Relaxed crystal structures

CsRbNb2O6 (Amm2), relaxed in r2SCAN+rVV10:
{"group": "Amm2", "cell": {"a": 7.934, "b": 6.009, "c": 6.065}, "sites": [["Rb", "2a", 0, 0, 0.015], ["Cs", "2b", 0.5, 0, 0.0155], ["Nb", "4c", 0.2463, 0, 0.4901], ["O", "2a", 0, 0, 0.5504], ["O", "2b", 0.5, 0, 0.5379], ["O", "8f", 0.2419, 0.2329, 0.2948]]}

RbTaO3 (R3m), relaxed in r2SCAN+rVV10:
{"group": "R3m", "cell": {"a": 5.699, "c": 6.988}, "sites": [["Rb", "3a", 0, 0, 0], ["Ta", "3a", 0, 0, 0.4916], ["O", "9b", 0.1656, 0.8344, 0.3407]]}

RbNbO3 (I-43m), relaxed in r2SCAN+rVV10:
{"group": "I-43m", "cell": {"a": 8.138}, "sites": [["Rb", "2a", 0, 0, 0], ["Rb", "6b", 0, 0.5, 0.5], ["Nb", "8c", 0.2636, 0.2636, 0.2636], ["O", "24g", 0.2498, 0.2498, 0.995]]}

RbNbO3 (P4/mbm), relaxed in r2SCAN+rVV10:
{"group": "P4/mbm", "cell": {"a": 8.24, "c": 3.983}, "sites": [["Rb", "2a", 0, 0, 0], ["Rb", "2d", 0, 0.5, 0], ["Nb", "4h", 0.2362, 0.7362, 0.5], ["O", "4g", 0.2573, 0.7573, 0], ["O", "8j", 0.0106, 0.7502, 0.5]]}

RbNbO3 (P4bm), relaxed in r2SCAN+rVV10:
{"group": "P4bm", "cell": {"a": 8.082, "c": 4.132}, "sites": [["Rb", "2a", 0, 0, 0.0013], ["Rb", "2b", 0.5, 0, 0], ["Nb", "4c", 0.24, 0.74, 0.4798], ["O", "4c", 0.2515, 0.7515, 0.0319], ["O", "8d", 0.0046, 0.75, 0.5183]]}
